Trigonal NbWB4 from first principles

This crystal was derived from CrB2 (R-3m; itself a constructed crystal) by replacing Cr by W, then making a 1 + 1 superlattice of W and Nb (0001) planes.

Structure relaxed by r2SCAN in the program VASP. Also run on that structure: RPA@r2SCAN (VASP). Relaxed separately: the machine-learned potential MACE-MPA-0.

Computing times, on virtual CPUs of a shared Intel Xeon server
Method | k-points | One run
r2SCAN (VASP) | 13×13×13 | not given
r2SCAN (GPAW) | 13×13×13 | 7.7 min on 8 CPUs
MGGAC (VASP) | 13×13×13 | not given
rSCAN (VASP) | 13×13×13 | not given
HSE06 (VASP) | 12×12×12 | not given
RPA@r2SCAN (VASP) | n/a | not given
MACE-MPA-0 | n/a | under 1 s on 1 CPU
PBEsol+DMFT (w2dynamics) | 12×12×12 | not given
One run is the wall time to compute the 6-atom cell from scratch, at fixed geometry with those k-points, plus any analysis of its bands, orbitals and charges, which differs between methods. HSE06 (VASP) takes its exact exchange from every second k-point along each axis. The RPA's time for a cell covers about twenty starts of its program, on the primitive cell and several k-meshes, which count as one run. DMFT's k-points and times are for primitive cells, which can have fewer atoms, and one run covers its bands and all the iterations of its loop.

The RPA's numerical error is about 5 meV per atom in a crystal with a clear gap and 15 in one without, or at times three times that, so it doesn't resolve smaller differences. The density of states is a broadened average over interpolated bands, and can be 20% or more from the value at the Fermi level itself.

Method | Formation energy (eV/atom) | Volume per atom (Å³) | Bulk modulus (GPa) | Density of states within 0.4 eV of E_F (states/eV per atom)
r2SCAN | −0.521 | 9.48 | n/a | 0.23
RPA@r2SCAN | −0.507 | n/a | n/a | n/a
MACE-MPA-0 | −0.496 | 9.63 | 306 | n/a

It has no band gap in r2SCAN, and the states at the Fermi level are mainly W d and Nb d. It has none in HSE06 either. Dynamical mean-field theory (PBEsol+DMFT in w2dynamics; U = 3 eV and J = 0.48 eV on Nb d) describes the paramagnet at 600 K. Such results depend on U and J. The paramagnet is a Fermi liquid. It has a mass enhancement of 1.0 and no large unscreened d moment.

At 0 K, MACE-MPA-0 finds no imaginary vibration in a supercell of 24 atoms.

The crystal is trigonal, R3m (No. 160, hexagonal axes), with a = 3.032 Å, c = 21.439 Å. Its sites are B 3a (0, 0, 0.1825), 3a (0, 0, 0.8215), 3a (0, 0, 0.3312), 3a (0, 0, 0.6655); Nb 3a (0, 0, 0.0756); W 3a (0, 0, 0.9237).